Relaxed surfaces of HgAsO3 (P-31m)

Miller indices refer to the conventional cell with roughly a = 4.8 Å, c = 7.6 Å. A slab's termination, or an adsorbate's site, needn't be the most stable one. Unless it was free, the lattice is the bulk crystal's, which may come from another functional.

A (11-22) slab (10 As, 10 Hg and 30 O atoms), relaxed in r2SCAN+rVV10 with the first 16 atoms held:
50
Lattice="8.3947 0 0 0 9.0521 0 0 0 23.6907" pbc="T T F"
O 1.586 7.18 10.023
O 6.809 7.18 10.023
Hg 4.197 0.222 10.481
Hg 0 3.671 11.163
O 2.612 5.765 11.621
O 5.783 5.765 11.621
As 1.399 7.121 11.845
As 6.996 7.121 11.845
O 0 8.304 11.797
O 0 5.938 11.894
O 2.612 8.477 12.07
O 5.783 8.477 12.07
Hg 0 1.519 12.527
Hg 4.197 4.968 13.21
O 1.586 7.063 13.668
O 6.809 7.063 13.668
O 2.456 3.09 7.29
O 5.939 3.09 7.29
O 0 5.214 7.395
Hg 0 0.941 7.973
As 1.475 4.229 7.983
As 6.92 4.229 7.983
O 2.447 5.765 7.987
O 5.948 5.765 7.987
Hg 0 7.429 8.059
O 0 3.053 8.236
Hg 4.197 2.257 8.8
O 1.619 4.384 9.727
O 6.775 4.384 9.727
O 4.197 7.016 9.675
O 4.197 4.649 9.814
As 2.807 5.841 9.782
As 5.587 5.841 9.782
O 4.197 0.541 13.877
As 2.807 8.401 13.908
As 5.587 8.401 13.908
O 1.619 0.806 13.963
O 6.775 0.806 13.963
O 4.197 7.226 14.016
Hg 4.197 2.933 14.891
O 0 2.137 15.455
Hg 0 6.813 15.631
As 1.475 0.961 15.708
As 6.92 0.961 15.708
Hg 0 4.249 15.717
O 2.447 8.477 15.704
O 5.948 8.477 15.704
O 0 9.028 16.296
O 2.456 2.1 16.4
O 5.939 2.1 16.4

A (10-11) slab (10 As, 10 Hg and 30 O atoms), relaxed in r2SCAN+rVV10 with the first 20 atoms held:
50
Lattice="4.8467 0 0 2.4233 8.7217 0 0 0 31.5498" pbc="T T F"
O 3.339 1.466 12.139
Hg 2.423 5.798 12.709
As 4.847 8.706 12.709
O 0.915 0.973 13.039
O 4.254 7.134 13.442
O 3.016 0.21 14.429
O 6.355 6.371 14.832
Hg 4.847 1.545 15.162
As 4.847 7.359 15.162
O 3.931 5.877 15.731
O 3.339 8.168 15.819
Hg 4.847 3.778 16.388
As 2.423 6.686 16.388
O 5.762 7.674 16.718
O 1.831 5.114 17.121
O 3.016 6.911 18.108
O 3.931 4.351 18.511
As 2.423 5.339 18.841
Hg 4.847 8.247 18.841
O 1.508 3.857 19.411
O 2.754 4.314 7.047
O 3.871 1.98 7.562
Hg 4.028 5.77 7.939
As 2.446 2.998 8.085
O 1.5 1.46 8.251
O 5.722 3.712 8.689
Hg 5.081 7.904 8.914
As 4.846 2.167 9.039
O 3.354 3.169 9.59
O 4.259 0.506 9.716
O 0.621 2.207 10.773
O 3.933 8.386 11.144
As 4.859 0.649 11.466
Hg 2.305 3.483 11.739
O 6.353 7.899 12.024
O 5.764 6.146 19.526
Hg 2.541 1.841 19.811
As 4.834 4.675 20.084
O 3.337 5.659 20.406
O 4.226 3.117 20.777
O 5.434 4.817 21.834
O 1.493 2.154 21.96
As 4.847 3.157 22.511
Hg 2.189 6.141 22.635
O 3.971 1.611 22.86
O 3.347 3.863 23.298
As 2.401 2.326 23.465
Hg 3.242 8.275 23.61
O 0.976 3.344 23.988
O 2.092 1.009 24.503
